Relaxed structures: I41/amd YSi2(001) on Pnma Sr2Sn(001)

6 cells of YSi2(001) on 2 of Sr2Sn(001), with [1-10] along [010]; the film is strained by +0.0% and −4.3% in the plane and +3.0% along its normal. The learned potential PET-MAD placed the film on the substrate, for up to three pairs of terminations. DFT then relaxed up to 6 Å on each side of the interface, with the rest of the substrate held and the rest of the film rigid, and the same atoms of each slab alone.

The interface (48 Si, 20 Sn, 40 Sr and 24 Y atoms), relaxed in r2SCAN+rVV10:
132
Lattice="5.3505 0 0 0 16.7763 0 0 0 51.84" pbc="T T F"
Sr 4.013 3.938 6.687
Sr 4.013 12.326 6.687
Sn 1.337 2.15 7.428
Sr 1.33 7.216 7.401
Sn 1.337 10.538 7.428
Sr 1.33 15.604 7.401
Sr 4.01 1.193 9.101
Sr 4.01 9.581 9.101
Sn 4.008 6.256 9.318
Sn 4.008 14.644 9.318
Sr 1.336 4.05 10.173
Sr 1.336 12.438 10.173
Sr 1.338 8.209 11.539
Sr 1.338 16.598 11.539
Sn 4.013 2.107 12.286
Sn 4.013 10.495 12.286
Sr 4.013 5.503 12.621
Sr 4.013 13.891 12.621
Sr 1.338 2.885 14.107
Sr 1.338 11.273 14.107
Sn 1.338 6.281 14.441
Sn 1.338 14.669 14.441
Sr 4.013 0.179 15.188
Sr 4.013 8.567 15.188
Sr 4.013 4.373 16.578
Sr 4.013 12.761 16.578
Sn 1.338 2.087 17.325
Sn 1.338 10.475 17.325
Sr 1.338 7.079 17.659
Sr 1.338 15.467 17.659
Sr 4.013 1.309 19.145
Sr 4.013 9.697 19.145
Sn 4.013 6.301 19.48
Sn 4.013 14.689 19.48
Sr 1.338 4.015 20.227
Sr 1.338 12.403 20.227
Sr 1.338 8.209 21.617
Sr 1.338 16.598 21.617
Sn 4.013 2.107 22.364
Sn 4.013 10.495 22.364
Sr 4.013 5.503 22.698
Sr 4.013 13.891 22.698
Sr 1.338 2.885 24.184
Sr 1.338 11.273 24.184
Sn 1.338 6.281 24.519
Sn 1.338 14.669 24.519
Sr 4.013 0.179 25.266
Sr 4.013 8.567 25.266
Sr 4.103 4.243 26.608
Sr 3.927 12.636 26.585
Sn 1.495 1.973 27.33
Sn 1.183 10.35 27.307
Sr 1.398 7.107 27.796
Sr 1.282 15.498 27.78
Sr 4.302 1.09 29.548
Sn 4.223 6.091 29.481
Sr 3.74 9.542 29.501
Sn 3.799 14.432 29.465
Sr 0.958 12.335 29.902
Sr 1.756 3.923 29.954
Si 2.569 6.788 31.404
Si 0.033 15.023 31.534
Si 2.459 1.084 31.966
Si 5.009 3.687 32.022
Si 0.177 9.476 31.962
Si 2.97 12.088 32.03
Y 5.307 6.553 32.703
Y 2.664 14.967 32.71
Y 5.215 0.952 33.229
Y 2.765 9.373 33.224
Y 0.146 12.138 33.336
Y 2.497 3.71 33.368
Si 2.668 6.542 33.831
Si 5.32 14.929 33.982
Si 2.555 0.865 34.272
Si 5.211 3.757 34.343
Si 0.073 9.284 34.269
Si 2.785 12.208 34.339
Si 1.407 7.777 35.436
Si 3.971 16.207 35.449
Si 3.889 5.283 35.475
Si 1.353 13.663 35.489
Si 1.238 2.301 35.59
Si 4.067 10.702 35.593
Y 4.016 7.893 36.733
Y 4.037 13.538 36.741
Y 3.949 2.306 36.766
Y 1.302 5.127 36.786
Y 1.362 10.715 36.753
Y 1.297 16.297 36.753
Si 1.322 2.319 37.943
Si 3.998 5.115 37.943
Si 1.322 7.912 37.943
Si 3.998 10.708 37.943
Si 1.322 13.504 37.943
Si 3.998 16.3 37.943
Si 5.337 0.92 39.262
Si 2.662 3.717 39.262
Si 5.337 6.513 39.262
Si 2.662 9.309 39.262
Si 5.337 12.105 39.262
Si 2.662 14.901 39.262
Y 2.662 0.919 40.398
Y 5.337 3.716 40.398
Y 2.662 6.512 40.398
Y 5.337 9.308 40.398
Y 2.662 12.104 40.398
Y 5.337 14.9 40.398
Si 5.336 0.917 41.603
Si 2.661 3.713 41.603
Si 5.336 6.509 41.603
Si 2.661 9.306 41.603
Si 5.336 12.101 41.603
Si 2.661 14.898 41.603
Si 4.003 2.32 42.898
Si 1.328 5.117 42.898
Si 4.003 7.912 42.898
Si 1.328 10.709 42.898
Si 4.003 13.505 42.898
Si 1.328 16.301 42.898
Y 1.326 2.321 44.074
Y 4.001 5.117 44.074
Y 1.326 7.913 44.074
Y 4.001 10.709 44.074
Y 1.326 13.505 44.074
Y 4.001 16.301 44.074
Si 3.998 2.321 45.203
Si 1.323 5.117 45.203
Si 3.998 7.913 45.203
Si 1.323 10.709 45.203
Si 3.998 13.505 45.203
Si 1.323 16.301 45.203

The strained slab of I41/amd YSi2(001) alone (48 Si and 24 Y atoms), relaxed in r2SCAN+rVV10:
72
Lattice="5.3505 0 0 0 16.7763 0 0 0 26.88" pbc="T T F"
Si 2.659 0.886 6.814
Si 5.334 3.682 6.814
Si 2.659 6.478 6.814
Si 5.334 9.274 6.814
Si 2.659 12.07 6.814
Si 5.334 14.866 6.814
Y 5.334 0.886 7.967
Y 2.659 3.682 7.968
Y 5.334 6.478 7.968
Y 2.659 9.274 7.968
Y 5.334 12.07 7.967
Y 2.659 14.866 7.967
Si 2.659 0.886 9.117
Si 5.334 3.682 9.117
Si 2.659 6.478 9.117
Si 5.334 9.274 9.117
Si 2.659 12.07 9.117
Si 5.334 14.866 9.117
Si 1.321 2.284 10.403
Si 3.997 5.08 10.403
Si 1.321 7.876 10.403
Si 3.997 10.672 10.403
Si 1.321 13.468 10.403
Si 3.997 16.264 10.403
Y 3.997 2.283 11.595
Y 1.321 5.08 11.595
Y 3.997 7.876 11.595
Y 1.321 10.672 11.595
Y 3.997 13.468 11.595
Y 1.321 16.264 11.595
Si 1.321 2.284 12.777
Si 3.996 5.08 12.777
Si 1.321 7.876 12.777
Si 3.996 10.672 12.777
Si 1.321 13.468 12.777
Si 3.996 16.264 12.777
Si 5.336 0.885 14.096
Si 2.661 3.681 14.096
Si 5.336 6.477 14.096
Si 2.661 9.273 14.096
Si 5.336 12.069 14.096
Si 2.661 14.865 14.096
Y 2.66 0.884 15.232
Y 5.336 3.68 15.232
Y 2.66 6.476 15.232
Y 5.336 9.272 15.232
Y 2.66 12.068 15.232
Y 5.336 14.864 15.232
Si 5.335 0.881 16.438
Si 2.66 3.678 16.438
Si 5.335 6.473 16.438
Si 2.66 9.27 16.438
Si 5.335 12.066 16.438
Si 2.66 14.862 16.438
Si 4.002 2.284 17.733
Si 1.327 5.081 17.733
Si 4.002 7.877 17.733
Si 1.327 10.673 17.733
Si 4.002 13.469 17.733
Si 1.327 16.265 17.733
Y 1.325 2.285 18.909
Y 4 5.081 18.909
Y 1.325 7.877 18.909
Y 4 10.673 18.909
Y 1.325 13.469 18.909
Y 4 16.265 18.909
Si 3.997 2.285 20.038
Si 1.322 5.081 20.038
Si 3.997 7.877 20.038
Si 1.322 10.673 20.038
Si 3.997 13.469 20.038
Si 1.322 16.265 20.038
